Relaxed structures from a DFT study of these cases:
- H2 adsorbed on amorphous Si3N4 with 4.3 NH2 and 4.3 NH per nm², carrying the product of N-H* + MoO2Br2 → N-MoO2Br* + HBr
- the reaction MoO2Br* + H2 → MoHO2* + HBr on amorphous Si3N4 with 4.3 NH2 and 4.3 NH per nm², carrying the product of N-H* + MoO2Br2 → N-MoO2Br* + HBr
- the reaction MoO2Br* + H2 → MoHOBr(OH)* on amorphous Si3N4 with 4.3 NH2 and 4.3 NH per nm², carrying the product of N-H* + MoO2Br2 → N-MoO2Br* + HBr

They can include metastable forms and reference structures, such as a clean host or a free molecule. Learned potentials proposed many of the starting structures, and made any amorphous part.

A slab (BrH29MoN46O2Si31), relaxed in r2SCAN+rVV10 with the first 39 atoms held:
110
Lattice="10.7284 0 0 0.5929 10.8538 0 0 0 27.5" pbc="T T F"
H 2.188 4.547 6
H 5.754 2.33 6.18
H 10.494 4.26 6.169
H 3.997 7.335 6.398
H 6.981 8.052 6.418
H 3.483 2.948 6.589
H 6.258 10.457 6.727
H 5.228 4.858 6.786
Si 1.007 4.578 6.898
H 1.956 8.568 7.009
H 10.335 1.802 7.178
N 3.734 6.919 7.282
Si 5.192 1.868 7.478
N 3.711 2.662 7.536
N 8.811 6.255 7.483
H 2.967 10.382 7.474
N 5.474 0.144 7.553
H 8.732 0.884 7.606
H 11.187 8.916 7.608
N 0.959 6.191 7.706
Si 7.428 7.49 7.714
N 8.138 0.096 7.828
Si 4.791 5.75 7.882
Si 2.231 7.385 7.867
N 10.335 8.554 8.019
N 1.193 3.546 8.276
Si 10.277 6.88 8.401
N 3.258 10.443 8.433
Si 10.619 2.415 8.501
N 6.178 6.616 8.522
Si 6.696 0.455 8.708
N 6.376 2.136 8.84
Si 2.89 3.427 8.774
Si 9.291 9.658 8.783
Si 8.696 4.95 8.914
N 7.897 8.588 8.904
N 9.094 3.269 8.985
N 3.942 4.813 9.137
N 2.371 7.853 9.543
Si 2.261 0.797 9.613
N 0.54 1.133 9.556
Si 3.48 9.26 9.633
Si 7.497 3.03 9.84
N 9.795 5.97 9.783
N 7.274 4.74 9.888
N 3.084 2.257 9.989
N 4.979 8.638 10.003
Si 6.642 8.917 10.041
Si 6.427 6.199 10.215
N 7.105 10.531 10.343
N 9.647 10.508 10.317
Si 3.919 5.094 10.826
N 3.408 10.564 10.824
Si 10.525 0.258 10.888
Si 1.961 7.06 11.101
N 7.036 7.589 11.1
N 5.013 6.283 11.239
N 2.291 5.339 11.274
Si 10.023 5.753 11.441
N 7.792 2.473 11.465
Si 8.422 10.335 11.515
Si 3.659 2.448 11.613
N 4.628 3.796 11.611
Si 4.712 7.939 11.613
N 0.974 9.684 11.623
N 10.508 4.12 11.793
N 11.105 7.054 11.759
N 3.042 7.98 12.135
N 4.755 1.271 12.213
N 10.474 1.361 12.247
Si 4.419 10.703 12.238
Si 9.432 2.779 12.273
Si 1.428 4.244 12.369
Si 10.633 8.577 12.429
N 8.956 8.863 12.379
N 2.204 2.691 12.542
H 5.09 3.999 12.495
N 8.712 6.022 12.505
Si 6.46 1.785 12.558
Si 7.91 7.512 12.557
N 5.283 9.275 12.574
Si 2.153 9.329 12.843
N 7.388 0.392 12.895
Si 1.249 1.397 13.187
H 8.582 5.341 13.243
N 2.966 10.818 13.333
H 5.696 9.099 13.485
H 7.913 10.711 13.748
N 6.197 2.886 13.835
N 9.111 3.186 13.931
N 0.861 8.804 13.873
N 1.333 4.811 14.003
N 7.041 7.632 14.043
H 1.064 5.779 14.131
H 6.996 3.369 14.223
H 9.893 3.689 14.343
H 6.468 6.856 14.349
H 8.835 2.424 14.538
H 5.515 2.605 14.531
H 2.139 4.612 14.582
H 0.963 8.172 14.653
H 7.544 8.012 14.832
N 1.054 1.426 14.882
O 4.026 1.275 15.426
H 0.53 2.083 15.44
H 9.767 10.33 15.391
Mo 2.568 0.439 15.689
Br 3.68 8.859 15.831
H 9.252 10.473 15.911
O 2.094 0.738 17.282

A slab (BrH29MoN46O2Si31), relaxed in r2SCAN+rVV10 with the first 39 atoms held:
110
Lattice="10.7284 0 0 0.5929 10.8538 0 0 0 27.5" pbc="T T F"
H 2.188 4.547 6
H 5.754 2.33 6.18
H 10.494 4.26 6.169
H 3.997 7.335 6.398
H 6.981 8.052 6.418
H 3.483 2.948 6.589
H 6.258 10.457 6.727
H 5.228 4.858 6.786
Si 1.007 4.578 6.898
H 1.956 8.568 7.009
H 10.335 1.802 7.178
N 3.734 6.919 7.282
Si 5.192 1.868 7.478
N 3.711 2.662 7.536
N 8.811 6.255 7.483
H 2.967 10.382 7.474
N 5.474 0.144 7.553
H 8.732 0.884 7.606
H 11.187 8.916 7.608
N 0.959 6.191 7.706
Si 7.428 7.49 7.714
N 8.138 0.096 7.828
Si 4.791 5.75 7.882
Si 2.231 7.385 7.867
N 10.335 8.554 8.019
N 1.193 3.546 8.276
Si 10.277 6.88 8.401
N 3.258 10.443 8.433
Si 10.619 2.415 8.501
N 6.178 6.616 8.522
Si 6.696 0.455 8.708
N 6.376 2.136 8.84
Si 2.89 3.427 8.774
Si 9.291 9.658 8.783
Si 8.696 4.95 8.914
N 7.897 8.588 8.904
N 9.094 3.269 8.985
N 3.942 4.813 9.137
N 2.371 7.853 9.543
Si 2.261 0.797 9.612
N 0.54 1.132 9.556
Si 3.48 9.26 9.634
Si 7.497 3.03 9.84
N 9.795 5.97 9.783
N 7.274 4.74 9.888
N 3.084 2.257 9.989
N 4.979 8.639 10.004
Si 6.642 8.917 10.041
Si 6.428 6.199 10.215
N 7.105 10.531 10.343
N 9.646 10.507 10.318
Si 3.92 5.094 10.826
N 3.408 10.564 10.824
Si 10.525 0.257 10.888
Si 1.961 7.061 11.101
N 7.037 7.589 11.099
N 5.013 6.283 11.239
N 2.292 5.34 11.274
Si 10.023 5.753 11.441
N 7.791 2.473 11.464
Si 8.421 10.334 11.516
Si 3.659 2.448 11.613
N 4.628 3.797 11.611
Si 4.712 7.939 11.613
N 0.973 9.684 11.624
N 10.507 4.12 11.792
N 11.105 7.054 11.76
N 3.042 7.98 12.136
N 4.755 1.271 12.213
N 10.475 1.36 12.247
Si 4.418 10.703 12.237
Si 9.432 2.778 12.273
Si 1.428 4.244 12.369
Si 10.632 8.577 12.431
N 8.955 8.863 12.381
N 2.204 2.692 12.542
H 5.089 4 12.496
N 8.712 6.02 12.504
Si 6.461 1.784 12.557
Si 7.909 7.511 12.557
N 5.284 9.276 12.574
Si 2.153 9.329 12.844
N 7.39 0.392 12.894
Si 1.249 1.398 13.186
H 8.582 5.34 13.243
N 2.966 10.819 13.333
H 5.687 9.099 13.489
H 7.917 10.713 13.749
N 6.197 2.882 13.838
N 9.111 3.184 13.931
N 0.861 8.805 13.874
N 1.33 4.813 14.002
N 7.035 7.623 14.041
H 1.056 5.78 14.129
H 6.997 3.359 14.231
H 9.892 3.691 14.342
H 6.466 6.843 14.341
H 8.84 2.421 14.539
H 5.512 2.6 14.53
H 2.136 4.618 14.583
H 0.963 8.175 14.656
H 7.534 7.999 14.835
N 1.053 1.428 14.881
O 4.019 1.276 15.44
H 0.522 2.081 15.438
H 9.827 10.538 15.437
Mo 2.56 0.438 15.692
Br 3.676 8.857 15.83
H 9.358 10.687 15.998
O 2.076 0.729 17.283

A slab (BrH27MoN46O2Si31), relaxed in r2SCAN+rVV10 with the first 39 atoms held:
108
Lattice="10.7284 0 0 0.5929 10.8538 0 0 0 27.5" pbc="T T F"
H 2.188 4.547 6
H 5.754 2.33 6.18
H 10.494 4.26 6.169
H 3.997 7.335 6.398
H 6.981 8.052 6.418
H 3.483 2.948 6.589
H 6.258 10.457 6.727
H 5.228 4.858 6.786
Si 1.007 4.578 6.898
H 1.956 8.568 7.009
H 10.335 1.802 7.178
N 3.734 6.919 7.282
Si 5.192 1.868 7.478
N 3.711 2.662 7.536
N 8.811 6.255 7.483
H 2.967 10.382 7.474
N 5.474 0.144 7.553
H 8.732 0.884 7.606
H 11.187 8.916 7.608
N 0.959 6.191 7.706
Si 7.428 7.49 7.714
N 8.138 0.096 7.828
Si 4.791 5.75 7.882
Si 2.231 7.385 7.867
N 10.335 8.554 8.019
N 1.193 3.546 8.276
Si 10.277 6.88 8.401
N 3.258 10.443 8.433
Si 10.619 2.415 8.501
N 6.178 6.616 8.522
Si 6.696 0.455 8.708
N 6.376 2.136 8.84
Si 2.89 3.427 8.774
Si 9.291 9.658 8.783
Si 8.696 4.95 8.914
N 7.897 8.588 8.904
N 9.094 3.269 8.985
N 3.942 4.813 9.137
N 2.371 7.853 9.543
Si 2.256 0.8 9.609
N 0.537 1.133 9.555
Si 3.474 9.262 9.641
Si 7.496 3.031 9.839
N 9.794 5.972 9.784
N 7.273 4.741 9.888
N 3.083 2.256 9.987
N 4.98 8.664 10.04
Si 6.645 8.914 10.037
Si 6.423 6.199 10.216
N 7.104 10.529 10.346
N 9.645 10.511 10.315
Si 3.916 5.091 10.825
N 3.39 10.569 10.826
Si 10.524 0.257 10.889
Si 1.961 7.06 11.107
N 7.024 7.592 11.097
N 5.004 6.282 11.225
N 2.288 5.337 11.276
Si 10.016 5.758 11.445
N 7.79 2.473 11.463
Si 8.422 10.331 11.513
Si 3.66 2.445 11.61
N 4.627 3.794 11.61
Si 4.727 7.93 11.635
N 0.964 9.682 11.628
N 10.502 4.121 11.791
N 11.103 7.055 11.763
N 3.044 7.979 12.143
N 4.755 1.26 12.201
N 10.475 1.362 12.247
Si 4.413 10.696 12.228
Si 9.429 2.778 12.27
Si 1.423 4.241 12.368
Si 10.617 8.575 12.436
N 8.937 8.854 12.366
N 2.204 2.689 12.54
H 5.084 4.004 12.496
N 8.71 6.024 12.516
Si 6.461 1.779 12.554
Si 7.882 7.504 12.569
N 5.282 9.264 12.64
Si 2.143 9.323 12.845
N 7.404 0.396 12.895
Si 1.249 1.396 13.184
H 8.538 5.295 13.198
N 2.967 10.809 13.338
H 5.205 9.072 13.636
H 7.9 10.7 13.735
N 6.187 2.871 13.835
N 9.1 3.196 13.924
N 0.853 8.802 13.878
N 1.32 4.802 14.003
N 6.988 7.441 14.032
H 1.016 5.759 14.13
H 6.973 3.368 14.227
H 9.886 3.691 14.339
H 8.807 2.44 14.532
H 5.492 2.599 14.521
H 2.139 4.637 14.574
H 7.15 6.65 14.637
H 6.805 8.26 14.588
H 0.948 8.169 14.657
N 1.057 1.428 14.881
O 4.017 1.293 15.442
H 0.533 2.089 15.435
Mo 2.566 0.441 15.686
Br 3.738 8.86 15.824
O 2.087 0.699 17.284

A slab (H28MoN46O2Si31), relaxed in r2SCAN+rVV10 with the first 39 atoms held:
108
Lattice="10.7284 0 0 0.5929 10.8538 0 0 0 27.5" pbc="T T F"
H 2.188 4.547 6
H 5.754 2.33 6.18
H 10.494 4.26 6.169
H 3.997 7.335 6.398
H 6.981 8.052 6.418
H 3.483 2.948 6.589
H 6.258 10.457 6.727
H 5.228 4.858 6.786
Si 1.007 4.578 6.898
H 1.956 8.568 7.009
H 10.335 1.802 7.178
N 3.734 6.919 7.282
Si 5.192 1.868 7.478
N 3.711 2.662 7.536
N 8.811 6.255 7.483
H 2.967 10.382 7.474
N 5.474 0.144 7.553
H 8.732 0.884 7.606
H 11.187 8.916 7.608
N 0.959 6.191 7.706
Si 7.428 7.49 7.714
N 8.138 0.096 7.828
Si 4.791 5.75 7.882
Si 2.231 7.385 7.867
N 10.335 8.554 8.019
N 1.193 3.546 8.276
Si 10.277 6.88 8.401
N 3.258 10.443 8.433
Si 10.619 2.415 8.501
N 6.178 6.616 8.522
Si 6.696 0.455 8.708
N 6.376 2.136 8.84
Si 2.89 3.427 8.774
Si 9.291 9.658 8.783
Si 8.696 4.95 8.914
N 7.897 8.588 8.904
N 9.094 3.269 8.985
N 3.942 4.813 9.137
N 2.371 7.853 9.543
Si 2.261 0.796 9.613
N 0.54 1.133 9.556
Si 3.48 9.259 9.631
Si 7.495 3.03 9.843
N 9.793 5.974 9.784
N 7.275 4.742 9.89
N 3.087 2.254 9.987
N 4.98 8.637 9.999
Si 6.641 8.92 10.038
Si 6.427 6.199 10.215
N 7.104 10.532 10.344
N 9.644 10.513 10.316
Si 3.92 5.091 10.826
N 3.409 10.56 10.822
Si 10.522 0.264 10.89
Si 1.963 7.059 11.1
N 7.026 7.596 11.106
N 5.013 6.28 11.239
N 2.292 5.339 11.273
Si 10.023 5.756 11.442
N 7.785 2.475 11.469
Si 8.424 10.336 11.516
Si 3.656 2.449 11.613
N 4.631 3.794 11.61
Si 4.719 7.938 11.609
N 0.968 9.685 11.616
N 10.503 4.123 11.789
N 11.108 7.054 11.761
N 3.047 7.98 12.13
N 4.75 1.271 12.217
N 10.471 1.367 12.246
Si 4.418 10.702 12.236
Si 9.429 2.781 12.274
Si 1.424 4.244 12.365
Si 10.638 8.577 12.433
N 8.961 8.862 12.379
N 2.2 2.697 12.534
H 5.083 3.997 12.5
N 8.717 6.03 12.512
Si 6.456 1.783 12.563
Si 7.911 7.517 12.557
N 5.273 9.273 12.582
Si 2.155 9.333 12.822
N 7.383 0.388 12.897
Si 1.242 1.412 13.202
H 8.56 5.333 13.23
N 2.954 10.821 13.313
H 5.74 9.111 13.469
H 7.903 10.708 13.751
N 6.184 2.871 13.852
N 9.108 3.191 13.93
N 0.883 8.802 13.871
N 1.319 4.808 14
N 7.033 7.641 14.042
H 1.02 5.765 14.132
H 6.984 3.345 14.249
H 9.895 3.691 14.339
H 6.426 6.876 14.307
H 8.851 2.421 14.537
H 5.517 2.564 14.554
H 2.125 4.624 14.583
H 0.985 8.162 14.644
H 7.575 7.922 14.849
N 1.085 1.417 14.887
H 3.58 9.483 15.271
H 0.65 2.116 15.47
Mo 2.572 0.276 15.606
O 4.077 1.082 15.615
O 2.617 10.846 17.187

A slab (BrH29MoN46O2Si31), relaxed in r2SCAN+rVV10 with the first 39 atoms held:
110
Lattice="10.7284 0 0 0.5929 10.8538 0 0 0 27.5" pbc="T T F"
H 2.188 4.547 6
H 5.754 2.33 6.18
H 10.494 4.26 6.169
H 3.997 7.335 6.398
H 6.981 8.052 6.418
H 3.483 2.948 6.589
H 6.258 10.457 6.727
H 5.228 4.858 6.786
Si 1.007 4.578 6.898
H 1.956 8.568 7.009
H 10.335 1.802 7.178
N 3.734 6.919 7.282
Si 5.192 1.868 7.478
N 3.711 2.662 7.536
N 8.811 6.255 7.483
H 2.967 10.382 7.474
N 5.474 0.144 7.553
H 8.732 0.884 7.606
H 11.187 8.916 7.608
N 0.959 6.191 7.706
Si 7.428 7.49 7.714
N 8.138 0.096 7.828
Si 4.791 5.75 7.882
Si 2.231 7.385 7.867
N 10.335 8.554 8.019
N 1.193 3.546 8.276
Si 10.277 6.88 8.401
N 3.258 10.443 8.433
Si 10.619 2.415 8.501
N 6.178 6.616 8.522
Si 6.696 0.455 8.708
N 6.376 2.136 8.84
Si 2.89 3.427 8.774
Si 9.291 9.658 8.783
Si 8.696 4.95 8.914
N 7.897 8.588 8.904
N 9.094 3.269 8.985
N 3.942 4.813 9.137
N 2.371 7.853 9.543
Si 2.26 0.797 9.612
N 0.539 1.132 9.557
Si 3.48 9.26 9.634
Si 7.496 3.031 9.84
N 9.795 5.97 9.783
N 7.273 4.74 9.887
N 3.083 2.257 9.989
N 4.979 8.641 10.007
Si 6.642 8.916 10.041
Si 6.428 6.199 10.215
N 7.105 10.531 10.344
N 9.646 10.507 10.318
Si 3.919 5.094 10.826
N 3.407 10.564 10.824
Si 10.524 0.257 10.889
Si 1.961 7.061 11.102
N 7.037 7.589 11.099
N 5.013 6.283 11.238
N 2.291 5.34 11.275
Si 10.022 5.753 11.44
N 7.791 2.475 11.465
Si 8.421 10.334 11.516
Si 3.659 2.448 11.613
N 4.627 3.797 11.611
Si 4.713 7.938 11.615
N 0.972 9.685 11.625
N 10.508 4.12 11.793
N 11.104 7.055 11.76
N 3.042 7.981 12.136
N 4.755 1.271 12.213
N 10.473 1.361 12.248
Si 4.418 10.703 12.237
Si 9.431 2.78 12.273
Si 1.428 4.244 12.369
Si 10.63 8.577 12.432
N 8.952 8.863 12.383
N 2.204 2.692 12.543
H 5.088 4 12.496
N 8.709 6.017 12.5
Si 6.46 1.786 12.557
Si 7.908 7.509 12.559
N 5.286 9.276 12.577
Si 2.152 9.329 12.844
N 7.39 0.395 12.894
Si 1.248 1.397 13.186
H 8.59 5.342 13.245
N 2.966 10.818 13.334
H 5.65 9.091 13.505
H 7.915 10.715 13.748
N 6.196 2.885 13.836
N 9.109 3.19 13.93
N 0.861 8.804 13.875
N 1.33 4.811 14.003
N 7.04 7.604 14.045
H 1.055 5.777 14.129
H 6.993 3.37 14.224
H 9.895 3.688 14.343
H 6.543 6.791 14.382
H 8.829 2.43 14.538
H 5.512 2.604 14.531
H 2.138 4.619 14.581
H 0.963 8.172 14.655
H 7.489 8.076 14.817
N 1.053 1.426 14.882
O 4.022 1.28 15.43
H 0.526 2.082 15.439
H 9.741 10.339 15.413
Mo 2.565 0.442 15.691
Br 3.686 8.862 15.832
H 9.222 10.478 15.93
O 2.09 0.736 17.283

A slab (BrH29MoN46O2Si31), relaxed in r2SCAN+rVV10 with the first 39 atoms held:
110
Lattice="10.7284 0 0 0.5929 10.8538 0 0 0 27.5" pbc="T T F"
H 2.188 4.547 6
H 5.754 2.33 6.18
H 10.494 4.26 6.169
H 3.997 7.335 6.398
H 6.981 8.052 6.418
H 3.483 2.948 6.589
H 6.258 10.457 6.727
H 5.228 4.858 6.786
Si 1.007 4.578 6.898
H 1.956 8.568 7.009
H 10.335 1.802 7.178
N 3.734 6.919 7.282
Si 5.192 1.868 7.478
N 3.711 2.662 7.536
N 8.811 6.255 7.483
H 2.967 10.382 7.474
N 5.474 0.144 7.553
H 8.732 0.884 7.606
H 11.187 8.916 7.608
N 0.959 6.191 7.706
Si 7.428 7.49 7.714
N 8.138 0.096 7.828
Si 4.791 5.75 7.882
Si 2.231 7.385 7.867
N 10.335 8.554 8.019
N 1.193 3.546 8.276
Si 10.277 6.88 8.401
N 3.258 10.443 8.433
Si 10.619 2.415 8.501
N 6.178 6.616 8.522
Si 6.696 0.455 8.708
N 6.376 2.136 8.84
Si 2.89 3.427 8.774
Si 9.291 9.658 8.783
Si 8.696 4.95 8.914
N 7.897 8.588 8.904
N 9.094 3.269 8.985
N 3.942 4.813 9.137
N 2.371 7.853 9.543
Si 2.257 0.798 9.61
N 0.536 1.131 9.556
Si 3.478 9.261 9.638
Si 7.497 3.031 9.838
N 9.796 5.97 9.783
N 7.272 4.739 9.883
N 3.082 2.256 9.988
N 4.98 8.652 10.027
Si 6.646 8.912 10.042
Si 6.429 6.199 10.216
N 7.104 10.529 10.345
N 9.645 10.503 10.32
Si 3.918 5.096 10.825
N 3.396 10.567 10.825
Si 10.523 0.255 10.89
Si 1.957 7.062 11.106
N 7.045 7.585 11.091
N 5.013 6.284 11.235
N 2.29 5.341 11.276
Si 10.015 5.753 11.441
N 7.791 2.476 11.463
Si 8.419 10.331 11.518
Si 3.659 2.449 11.611
N 4.626 3.797 11.61
Si 4.716 7.935 11.627
N 0.965 9.681 11.632
N 10.506 4.122 11.796
N 11.098 7.054 11.767
N 3.041 7.979 12.142
N 4.754 1.268 12.208
N 10.476 1.362 12.246
Si 4.415 10.702 12.23
Si 9.43 2.78 12.273
Si 1.427 4.245 12.369
Si 10.62 8.576 12.443
N 8.939 8.86 12.39
N 2.204 2.692 12.542
H 5.087 4.002 12.494
N 8.689 6.003 12.491
Si 6.462 1.785 12.554
Si 7.896 7.5 12.566
N 5.29 9.274 12.598
Si 2.146 9.325 12.848
N 7.399 0.4 12.894
Si 1.249 1.398 13.184
H 8.616 5.349 13.261
N 2.967 10.814 13.337
H 5.443 9.086 13.583
H 7.904 10.715 13.742
N 6.194 2.882 13.835
N 9.111 3.183 13.933
N 0.858 8.803 13.882
N 1.332 4.81 14.004
N 7.03 7.512 14.045
H 1.05 5.774 14.131
H 6.994 3.359 14.227
H 9.895 3.683 14.345
H 8.836 2.419 14.539
H 5.508 2.604 14.527
H 6.734 6.647 14.472
H 2.144 4.624 14.579
H 0.956 8.172 14.663
H 7.166 8.23 14.738
N 1.059 1.43 14.881
H 0.537 2.089 15.438
O 4.023 1.269 15.454
Mo 2.56 0.429 15.687
Br 3.718 8.852 15.815
H 6.807 10.688 15.884
H 7.466 10.382 16.05
O 2.068 0.693 17.28

A slab (BrH27MoN46O2Si31), relaxed in r2SCAN+rVV10 with the first 39 atoms held:
108
Lattice="10.7284 0 0 0.5929 10.8538 0 0 0 27.5" pbc="T T F"
H 2.188 4.547 6
H 5.754 2.33 6.18
H 10.494 4.26 6.169
H 3.997 7.335 6.398
H 6.981 8.052 6.418
H 3.483 2.948 6.589
H 6.258 10.457 6.727
H 5.228 4.858 6.786
Si 1.007 4.578 6.898
H 1.956 8.568 7.009
H 10.335 1.802 7.178
N 3.734 6.919 7.282
Si 5.192 1.868 7.478
N 3.711 2.662 7.536
N 8.811 6.255 7.483
H 2.967 10.382 7.474
N 5.474 0.144 7.553
H 8.732 0.884 7.606
H 11.187 8.916 7.608
N 0.959 6.191 7.706
Si 7.428 7.49 7.714
N 8.138 0.096 7.828
Si 4.791 5.75 7.882
Si 2.231 7.385 7.867
N 10.335 8.554 8.019
N 1.193 3.546 8.276
Si 10.277 6.88 8.401
N 3.258 10.443 8.433
Si 10.619 2.415 8.501
N 6.178 6.616 8.522
Si 6.696 0.455 8.708
N 6.376 2.136 8.84
Si 2.89 3.427 8.774
Si 9.291 9.658 8.783
Si 8.696 4.95 8.914
N 7.897 8.588 8.904
N 9.094 3.269 8.985
N 3.942 4.813 9.137
N 2.371 7.853 9.543
Si 2.256 0.799 9.609
N 0.536 1.131 9.556
Si 3.476 9.261 9.64
Si 7.496 3.031 9.839
N 9.795 5.97 9.783
N 7.272 4.74 9.884
N 3.082 2.256 9.988
N 4.98 8.658 10.035
Si 6.646 8.912 10.04
Si 6.426 6.199 10.215
N 7.103 10.528 10.346
N 9.644 10.505 10.319
Si 3.917 5.095 10.825
N 3.392 10.568 10.826
Si 10.523 0.255 10.89
Si 1.958 7.062 11.107
N 7.04 7.586 11.092
N 5.009 6.284 11.231
N 2.289 5.34 11.276
Si 10.015 5.755 11.442
N 7.791 2.474 11.463
Si 8.419 10.33 11.517
Si 3.659 2.447 11.61
N 4.626 3.796 11.61
Si 4.72 7.933 11.632
N 0.963 9.681 11.631
N 10.504 4.122 11.794
N 11.099 7.055 11.765
N 3.042 7.979 12.144
N 4.755 1.265 12.204
N 10.475 1.362 12.246
Si 4.414 10.699 12.229
Si 9.43 2.779 12.272
Si 1.425 4.243 12.368
Si 10.617 8.576 12.442
N 8.935 8.858 12.383
N 2.204 2.691 12.541
H 5.085 4.004 12.495
N 8.696 6.009 12.5
Si 6.461 1.783 12.554
Si 7.889 7.499 12.568
N 5.287 9.27 12.619
Si 2.144 9.325 12.847
N 7.401 0.4 12.895
Si 1.249 1.397 13.184
H 8.595 5.327 13.241
N 2.967 10.813 13.338
H 5.317 9.076 13.615
H 7.903 10.709 13.74
N 6.192 2.879 13.834
N 9.108 3.189 13.929
N 0.855 8.802 13.881
N 1.326 4.807 14.003
N 7.007 7.47 14.038
H 1.035 5.769 14.129
H 6.988 3.362 14.226
H 9.895 3.686 14.341
H 8.829 2.428 14.537
H 5.503 2.603 14.525
H 6.918 6.601 14.54
H 2.142 4.631 14.576
H 0.951 8.172 14.662
H 6.997 8.248 14.677
N 1.056 1.431 14.88
O 4.018 1.294 15.442
H 0.534 2.092 15.435
Mo 2.565 0.443 15.686
Br 3.731 8.864 15.823
O 2.081 0.709 17.282
